Relaxed structures from a DFT study of SF4 adsorbed on β-Si3N4(0001) with 6.0 NH2 and 6.0 NH per nm²

They can include metastable forms and reference structures, such as a clean host or a free molecule. Learned potentials proposed many of the starting structures, and made any amorphous part.

A slab (F4H45N69SSi45), relaxed in r2SCAN+rVV10 with the first 60 atoms held:
164
Lattice="13.1581 0 0 -6.5791 11.3953 0 0 0 30" pbc="T T F"
H 10.907 0.976 5
H 6.859 1.361 5
H 1.971 1.461 5
H 4.328 4.775 5
H 0.28 5.159 5
H 8.55 5.26 5
H -2.251 8.573 5
H 6.859 8.957 5
H 1.971 9.058 5
H 4.546 1.866 5.36
H -0.657 2.727 5.36
H 9.268 3.005 5.359
H -2.033 5.664 5.36
H 5.922 6.525 5.36
H 2.689 6.803 5.359
H 4.546 9.463 5.36
H -0.657 10.323 5.36
H -3.89 10.602 5.359
N 8.772 0 6.197
Si 10.487 0.212 6.197
Si 7.731 1.379 6.197
Si 1.52 2.207 6.197
N -0.203 2.392 6.197
N 4.609 2.426 6.197
N 8.752 2.779 6.197
N 2.193 3.798 6.197
Si 3.908 4.011 6.197
Si 1.152 5.177 6.197
Si 8.099 6.006 6.197
N -1.97 6.225 6.197
N 6.376 6.191 6.197
N 2.173 6.577 6.197
N -4.386 7.597 6.197
Si -2.672 7.809 6.197
Si 7.731 8.975 6.197
Si 1.52 9.804 6.197
N -0.203 9.989 6.197
N 4.609 10.023 6.197
N -4.406 10.375 6.197
N 4.386 0 7.649
N 10.985 1.02 7.649
N 1.97 1.372 7.649
N 6.782 1.406 7.649
Si 5.059 1.591 7.649
Si -1.152 2.42 7.649
Si 9.251 3.586 7.649
N -2.193 3.799 7.649
N 4.406 4.818 7.649
N 0.203 5.205 7.649
N 8.549 5.171 7.649
Si -1.52 5.389 7.649
Si 5.427 6.218 7.649
Si 2.672 7.384 7.649
N 4.386 7.597 7.649
N -2.173 8.617 7.649
N 1.97 8.969 7.649
N 6.782 9.003 7.649
Si 5.059 9.188 7.649
Si -1.152 10.017 7.649
Si -3.908 11.183 7.649
N 8.772 0.002 9.126
Si 10.492 0.202 9.102
Si 7.738 1.391 9.102
Si 1.504 2.206 9.102
N -0.22 2.391 9.095
N 4.621 2.414 9.099
N 8.758 2.793 9.095
N 2.193 3.796 9.121
Si 3.911 3.997 9.094
Si 1.155 5.183 9.102
Si 8.087 6.006 9.103
N -1.962 6.211 9.096
N 6.361 6.191 9.094
N 2.181 6.586 9.098
N -4.385 7.597 9.129
Si -2.664 7.797 9.103
Si 7.741 8.987 9.101
Si 1.506 9.809 9.101
N -0.22 9.988 9.096
N 4.618 10.012 9.094
N -4.397 10.39 9.096
N 4.404 4.81 10.544
Si 2.668 7.406 10.549
N 10.99 1.002 10.556
N 1.953 1.378 10.556
N 6.798 1.414 10.558
Si 5.08 1.59 10.564
Si -1.166 2.409 10.558
Si 9.242 3.601 10.559
N 0.213 5.2 10.553
N 8.527 5.174 10.558
Si -1.504 5.383 10.558
Si 5.416 6.213 10.552
N 4.387 7.603 10.648
N -2.171 8.6 10.557
N 1.962 8.983 10.555
N 6.798 9.014 10.555
Si 5.08 9.188 10.553
Si -1.166 10.006 10.557
Si -3.913 11.201 10.56
N 4.386 0.005 10.656
N 10.961 3.798 10.65
N -0.162 2.412 11.94
N 4.582 2.471 11.95
N 8.744 2.725 11.939
N 6.416 6.224 11.943
N -2.007 6.253 11.942
N 2.145 6.535 11.922
N -0.16 10.009 11.94
N 4.571 10.054 11.937
N -4.411 10.328 11.941
Si 10.482 0.231 12.023
Si 7.724 1.357 12.025
Si 1.532 2.205 12.023
Si 3.869 4.017 11.981
Si 1.13 5.164 12.027
Si 8.117 6.004 12.024
Si -2.681 7.823 12.023
Si 7.728 8.961 12.018
Si 1.533 9.812 12.014
N 2.183 3.803 12.144
N 8.771 7.594 12.178
N 2.202 11.39 12.176
H 4.178 1.842 12.645
H 9.485 2.709 12.638
H -0.508 3.071 12.636
H -2.409 5.621 12.634
H 6.106 6.942 12.6
H 4.226 9.414 12.646
H -3.661 10.293 12.631
H -0.494 10.692 12.621
H 2.509 6.946 12.771
N 10.914 1.123 13.433
N 6.732 1.257 13.431
N 2.101 1.407 13.438
H 5.399 5.056 13.421
N 8.663 5.176 13.435
N -2.257 8.73 13.429
N 6.723 8.881 13.427
N 4.414 4.8 13.47
N 0.19 5.096 13.46
N 2.033 8.965 13.457
H 1.793 0.46 13.602
H 11.887 1.327 13.602
H 6.127 2.038 13.634
H 8.315 4.242 13.599
H -1.288 8.965 13.577
H 6.104 9.661 13.595
H 3.896 5.636 13.717
H -0.497 5.807 13.654
H 1.408 8.236 13.775
H 2.206 9.596 14.229
H 10.429 0.872 14.282
H 7.236 1 14.269
H 2.046 1.972 14.276
H 0.678 4.779 14.288
H 8.611 5.724 14.283
H -2.705 8.434 14.285
H 7.219 8.629 14.271
S 4.242 3.532 15.373
F 5.946 3.493 15.436
F 2.526 3.797 15.417
F 4.355 4.979 16.01
F 4.169 2.861 16.838

A slab (F4H45N69SSi45), relaxed in r2SCAN+rVV10 with the first 60 atoms held:
164
Lattice="13.1581 0 0 -6.5791 11.3953 0 0 0 30" pbc="T T F"
H 10.907 0.976 5
H 6.859 1.361 5
H 1.971 1.461 5
H 4.328 4.775 5
H 0.28 5.159 5
H 8.55 5.26 5
H -2.251 8.573 5
H 6.859 8.957 5
H 1.971 9.058 5
H 4.546 1.866 5.36
H -0.657 2.727 5.36
H 9.268 3.005 5.359
H -2.033 5.664 5.36
H 5.922 6.525 5.36
H 2.689 6.803 5.359
H 4.546 9.463 5.36
H -0.657 10.323 5.36
H -3.89 10.602 5.359
N 8.772 0 6.197
Si 10.487 0.212 6.197
Si 7.731 1.379 6.197
Si 1.52 2.207 6.197
N -0.203 2.392 6.197
N 4.609 2.426 6.197
N 8.752 2.779 6.197
N 2.193 3.798 6.197
Si 3.908 4.011 6.197
Si 1.152 5.177 6.197
Si 8.099 6.006 6.197
N -1.97 6.225 6.197
N 6.376 6.191 6.197
N 2.173 6.577 6.197
N -4.386 7.597 6.197
Si -2.672 7.809 6.197
Si 7.731 8.975 6.197
Si 1.52 9.804 6.197
N -0.203 9.989 6.197
N 4.609 10.023 6.197
N -4.406 10.375 6.197
N 4.386 0 7.649
N 10.985 1.02 7.649
N 1.97 1.372 7.649
N 6.782 1.406 7.649
Si 5.059 1.591 7.649
Si -1.152 2.42 7.649
Si 9.251 3.586 7.649
N -2.193 3.799 7.649
N 4.406 4.818 7.649
N 0.203 5.205 7.649
N 8.549 5.171 7.649
Si -1.52 5.389 7.649
Si 5.427 6.218 7.649
Si 2.672 7.384 7.649
N 4.386 7.597 7.649
N -2.173 8.617 7.649
N 1.97 8.969 7.649
N 6.782 9.003 7.649
Si 5.059 9.188 7.649
Si -1.152 10.017 7.649
Si -3.908 11.183 7.649
N 8.772 0.002 9.126
Si 10.492 0.202 9.102
Si 7.737 1.391 9.102
Si 1.504 2.206 9.102
N -0.22 2.391 9.095
N 4.62 2.414 9.099
N 8.758 2.793 9.095
N 2.193 3.796 9.121
Si 3.911 3.997 9.094
Si 1.156 5.183 9.102
Si 8.086 6.007 9.103
N -1.962 6.211 9.096
N 6.36 6.192 9.094
N 2.181 6.586 9.098
N -4.385 7.597 9.129
Si -2.664 7.797 9.103
Si 7.74 8.987 9.101
Si 1.506 9.809 9.101
N -0.22 9.989 9.096
N 4.618 10.012 9.094
N -4.397 10.39 9.096
N 4.404 4.81 10.544
Si 2.668 7.406 10.549
N 10.99 1.002 10.556
N 1.953 1.379 10.556
N 6.797 1.414 10.558
Si 5.08 1.59 10.563
Si -1.166 2.409 10.558
Si 9.242 3.601 10.559
N 10.96 3.798 10.65
N 0.213 5.2 10.553
N 8.527 5.174 10.558
Si -1.505 5.384 10.558
Si 5.416 6.213 10.552
N 4.387 7.603 10.648
N -2.171 8.601 10.557
N 1.962 8.983 10.555
N 6.798 9.014 10.555
Si 5.08 9.188 10.553
Si -1.166 10.006 10.557
Si -3.913 11.201 10.56
N 4.386 0.005 10.656
N -0.163 2.412 11.939
N 4.581 2.471 11.949
N 8.744 2.725 11.939
N 6.416 6.224 11.943
N -2.007 6.253 11.942
N 2.143 6.536 11.922
N -0.16 10.009 11.94
N 4.571 10.054 11.937
N -4.411 10.328 11.941
Si 10.482 0.231 12.023
Si 7.724 1.357 12.025
Si 1.531 2.205 12.023
Si 3.869 4.017 11.982
Si 1.13 5.164 12.027
Si 8.117 6.004 12.024
Si -2.681 7.823 12.023
Si 7.727 8.961 12.018
Si 1.533 9.812 12.014
N 2.183 3.804 12.144
N 8.771 7.594 12.178
N 2.201 11.391 12.175
H 4.177 1.842 12.644
H 9.485 2.708 12.637
H -0.509 3.071 12.635
H -2.408 5.621 12.634
H 6.106 6.942 12.6
H 4.224 9.414 12.646
H -3.661 10.292 12.631
H -0.494 10.691 12.621
H 2.511 6.945 12.771
N 10.914 1.123 13.433
N 6.731 1.257 13.431
N 2.099 1.407 13.438
H 5.401 5.055 13.42
N 8.663 5.175 13.435
N -2.257 8.73 13.429
N 6.722 8.881 13.427
N 4.415 4.8 13.47
N 0.189 5.096 13.46
N 2.034 8.966 13.457
H 1.791 0.46 13.601
H 11.887 1.326 13.602
H 6.125 2.038 13.634
H 8.316 4.241 13.597
H -1.288 8.965 13.577
H 6.102 9.661 13.593
H 3.898 5.637 13.717
H -0.496 5.808 13.655
H 1.41 8.234 13.774
H 2.204 9.597 14.23
H 10.43 0.871 14.282
H 7.236 1.001 14.269
H 2.04 1.972 14.276
H 0.679 4.779 14.287
H 8.61 5.723 14.284
H -2.704 8.434 14.285
H 7.219 8.63 14.271
S 4.23 3.531 15.376
F 5.933 3.481 15.448
F 2.515 3.808 15.414
F 4.35 4.978 16.013
F 4.145 2.859 16.841

A slab (F4H45N69SSi45), relaxed in r2SCAN+rVV10 with the first 60 atoms held:
164
Lattice="13.1581 0 0 -6.5791 11.3953 0 0 0 30" pbc="T T F"
H 10.907 0.976 5
H 6.859 1.361 5
H 1.971 1.461 5
H 4.328 4.775 5
H 0.28 5.159 5
H 8.55 5.26 5
H -2.251 8.573 5
H 6.859 8.957 5
H 1.971 9.058 5
H 4.546 1.866 5.36
H -0.657 2.727 5.36
H 9.268 3.005 5.359
H -2.033 5.664 5.36
H 5.922 6.525 5.36
H 2.689 6.803 5.359
H 4.546 9.463 5.36
H -0.657 10.323 5.36
H -3.89 10.602 5.359
N 8.772 0 6.197
Si 10.487 0.212 6.197
Si 7.731 1.379 6.197
Si 1.52 2.207 6.197
N -0.203 2.392 6.197
N 4.609 2.426 6.197
N 8.752 2.779 6.197
N 2.193 3.798 6.197
Si 3.908 4.011 6.197
Si 1.152 5.177 6.197
Si 8.099 6.006 6.197
N -1.97 6.225 6.197
N 6.376 6.191 6.197
N 2.173 6.577 6.197
N -4.386 7.597 6.197
Si -2.672 7.809 6.197
Si 7.731 8.975 6.197
Si 1.52 9.804 6.197
N -0.203 9.989 6.197
N 4.609 10.023 6.197
N -4.406 10.375 6.197
N 4.386 0 7.649
N 10.985 1.02 7.649
N 1.97 1.372 7.649
N 6.782 1.406 7.649
Si 5.059 1.591 7.649
Si -1.152 2.42 7.649
Si 9.251 3.586 7.649
N -2.193 3.799 7.649
N 4.406 4.818 7.649
N 0.203 5.205 7.649
N 8.549 5.171 7.649
Si -1.52 5.389 7.649
Si 5.427 6.218 7.649
Si 2.672 7.384 7.649
N 4.386 7.597 7.649
N -2.173 8.617 7.649
N 1.97 8.969 7.649
N 6.782 9.003 7.649
Si 5.059 9.188 7.649
Si -1.152 10.017 7.649
Si -3.908 11.183 7.649
N 8.772 0.001 9.129
Si 10.492 0.202 9.103
Si 7.738 1.391 9.103
Si 1.505 2.207 9.102
N -0.219 2.39 9.095
N 4.618 2.413 9.096
N 8.76 2.792 9.096
N 2.191 3.797 9.126
Si 3.91 3.997 9.101
Si 1.158 5.187 9.102
Si 8.092 6.007 9.102
N -1.961 6.211 9.095
N 6.363 6.193 9.098
N 2.179 6.59 9.094
N -4.384 7.599 9.121
Si -2.663 7.797 9.102
Si 7.741 8.986 9.093
Si 1.504 9.807 9.101
N -0.221 9.99 9.096
N 4.616 10.01 9.094
N -4.402 10.392 9.099
Si 5.41 6.205 10.549
N 6.79 9.006 10.544
N 10.993 0.999 10.558
N 1.956 1.382 10.558
N 6.795 1.417 10.557
Si 5.076 1.584 10.557
Si -1.161 2.405 10.559
Si 9.248 3.603 10.558
N 4.397 4.805 10.556
N 0.217 5.218 10.556
N 8.548 5.181 10.553
Si -1.504 5.383 10.558
Si 2.661 7.402 10.553
N 4.38 7.595 10.648
N -2.17 8.599 10.556
N 1.953 8.977 10.555
Si 5.069 9.181 10.552
Si -1.165 10.003 10.56
Si -3.918 11.201 10.563
N -2.191 3.795 10.65
N -2.198 11.393 10.656
N -0.153 2.412 11.939
N 4.57 2.454 11.94
N 8.746 2.733 11.942
N 6.426 6.186 11.922
N -2.008 6.25 11.94
N 2.166 6.529 11.937
N -0.16 10.009 11.941
N 4.56 10.041 11.943
N -4.431 10.329 11.949
Si 10.479 0.229 12.024
Si 7.724 1.364 12.023
Si 1.542 2.213 12.025
Si 3.894 4.019 12.015
Si 1.138 5.164 12.023
Si 8.121 5.994 12.027
Si -2.676 7.821 12.023
Si 7.744 8.94 11.982
Si 1.534 9.809 12.018
N 8.773 7.586 12.144
N 8.775 0.001 12.178
N 2.193 3.808 12.176
H 4.146 1.824 12.622
H 9.495 2.701 12.634
H -0.509 3.063 12.637
H -2.406 5.621 12.635
H 2.893 6.549 12.646
H 4.093 9.414 12.6
H -3.684 10.294 12.644
H -0.504 10.676 12.631
H 5.888 6.3 12.771
N 10.924 1.117 13.435
N 6.727 1.278 13.429
N 2.124 1.403 13.431
N 0.15 5.092 13.433
N -2.269 8.713 13.438
N 2.105 8.978 13.427
H 6.079 9.747 13.419
N 4.377 4.875 13.457
N 8.65 5.213 13.46
N 6.794 9.021 13.47
H 1.751 0.487 13.632
H 11.907 1.283 13.597
H 6.038 2 13.577
H -0.514 5.833 13.602
H 1.739 8.052 13.594
H -1.295 8.92 13.602
H 8.377 4.263 13.653
H 6.327 8.156 13.718
H 5.323 4.701 13.773
H 3.746 4.707 14.23
H 10.477 0.797 14.284
H 7.207 1.038 14.285
H 2.093 1.967 14.269
H 0.61 4.798 14.283
H 8.68 5.794 14.288
H -2.731 8.382 14.276
H 2.075 9.534 14.271
F -4.553 7.885 15.422
S -5.178 9.504 15.378
F -5.992 11.002 15.442
F 6.668 8.882 16.012
F -4.559 9.775 16.843

A slab (F4H45N69SSi45), relaxed in r2SCAN+rVV10 with the first 60 atoms held:
164
Lattice="13.1581 0 0 -6.5791 11.3953 0 0 0 30" pbc="T T F"
H 10.907 0.976 5
H 6.859 1.361 5
H 1.971 1.461 5
H 4.328 4.775 5
H 0.28 5.159 5
H 8.55 5.26 5
H -2.251 8.573 5
H 6.859 8.957 5
H 1.971 9.058 5
H 4.546 1.866 5.36
H -0.657 2.727 5.36
H 9.268 3.005 5.359
H -2.033 5.664 5.36
H 5.922 6.525 5.36
H 2.689 6.803 5.359
H 4.546 9.463 5.36
H -0.657 10.323 5.36
H -3.89 10.602 5.359
N 8.772 0 6.197
Si 10.487 0.212 6.197
Si 7.731 1.379 6.197
Si 1.52 2.207 6.197
N -0.203 2.392 6.197
N 4.609 2.426 6.197
N 8.752 2.779 6.197
N 2.193 3.798 6.197
Si 3.908 4.011 6.197
Si 1.152 5.177 6.197
Si 8.099 6.006 6.197
N -1.97 6.225 6.197
N 6.376 6.191 6.197
N 2.173 6.577 6.197
N -4.386 7.597 6.197
Si -2.672 7.809 6.197
Si 7.731 8.975 6.197
Si 1.52 9.804 6.197
N -0.203 9.989 6.197
N 4.609 10.023 6.197
N -4.406 10.375 6.197
N 4.386 0 7.649
N 10.985 1.02 7.649
N 1.97 1.372 7.649
N 6.782 1.406 7.649
Si 5.059 1.591 7.649
Si -1.152 2.42 7.649
Si 9.251 3.586 7.649
N -2.193 3.799 7.649
N 4.406 4.818 7.649
N 0.203 5.205 7.649
N 8.549 5.171 7.649
Si -1.52 5.389 7.649
Si 5.427 6.218 7.649
Si 2.672 7.384 7.649
N 4.386 7.597 7.649
N -2.173 8.617 7.649
N 1.97 8.969 7.649
N 6.782 9.003 7.649
Si 5.059 9.188 7.649
Si -1.152 10.017 7.649
Si -3.908 11.183 7.649
N 8.771 0.002 9.128
Si 10.492 0.2 9.102
Si 7.737 1.391 9.103
Si 1.507 2.208 9.102
N -0.218 2.391 9.093
N 4.619 2.414 9.095
N 8.76 2.793 9.096
N 2.194 3.798 9.129
Si 3.914 3.998 9.101
Si 1.16 5.188 9.102
Si 8.085 6.008 9.1
N -1.965 6.211 9.097
N 6.36 6.19 9.094
N 2.178 6.592 9.095
N -4.387 7.597 9.134
Si -2.665 7.8 9.104
Si 7.737 8.989 9.104
Si 1.505 9.806 9.102
N -0.22 9.989 9.095
N 4.618 10.011 9.094
N -4.397 10.389 9.095
Si 5.404 6.213 10.548
N 4.388 0.002 10.649
N 10.99 1.001 10.553
N 1.956 1.376 10.554
N 6.797 1.428 10.56
Si 5.076 1.59 10.558
Si -1.16 2.402 10.555
Si 9.252 3.597 10.556
N 4.41 4.803 10.555
N 0.216 5.212 10.555
N 8.532 5.172 10.561
Si -1.502 5.381 10.553
Si 2.659 7.405 10.557
N 4.378 7.602 10.644
N -2.172 8.601 10.56
N 1.95 8.98 10.557
N 6.795 9.017 10.559
Si 5.073 9.187 10.556
Si -1.162 10.006 10.559
Si -3.909 11.198 10.557
N -2.189 3.795 10.651
N -0.15 2.413 11.931
N 4.562 2.457 11.938
N 8.758 2.736 11.949
N 6.413 6.248 11.926
N -2.022 6.255 11.924
N 2.163 6.528 11.938
N -0.154 10.027 11.938
N 4.566 10.05 11.939
N -4.399 10.32 11.939
Si 10.484 0.229 12.024
Si 7.724 1.368 12.025
Si 1.543 2.207 12.019
Si 3.894 4.03 12.019
Si 1.142 5.16 12.021
Si 8.103 6.029 11.994
Si -2.677 7.829 12.03
Si 7.723 8.965 12.024
Si 1.541 9.815 12.023
N 8.778 0.011 12.18
N 2.192 3.798 12.179
N -4.385 7.595 12.189
H 4.144 1.825 12.62
H 9.525 2.66 12.618
H -0.508 3.062 12.629
H 2.912 6.495 12.628
H 6.08 6.941 12.597
H 4.149 9.421 12.624
H -3.648 10.275 12.627
H -0.494 10.699 12.625
H -2.216 5.649 12.71
N 10.937 1.133 13.414
N 6.726 1.305 13.432
N 2.106 1.38 13.426
H 8.069 4.17 13.382
N 4.33 4.94 13.42
N 0.151 5.087 13.437
N -2.237 8.724 13.435
N 6.728 8.888 13.435
N 2.106 8.987 13.428
H 6.04 2.039 13.542
N 8.415 5.125 13.491
H 5.303 5.169 13.55
H -1.256 8.946 13.532
H 1.801 0.429 13.573
H 11.914 1.298 13.6
H 1.78 8.044 13.582
H 6.053 9.628 13.567
H -0.427 5.881 13.674
H 7.875 5.578 14.223
H 10.403 0.992 14.258
H 7.24 1.16 14.291
H 2.074 1.917 14.28
H 3.902 4.631 14.282
H 0.639 4.762 14.26
H -2.591 8.311 14.288
H 7.24 8.703 14.287
H 2.071 9.532 14.278
S 10.193 4.432 15.012
F -2.248 5.989 15.038
F 9.334 2.975 15.206
F 9.151 5.04 16.035
F -1.959 3.973 16.169
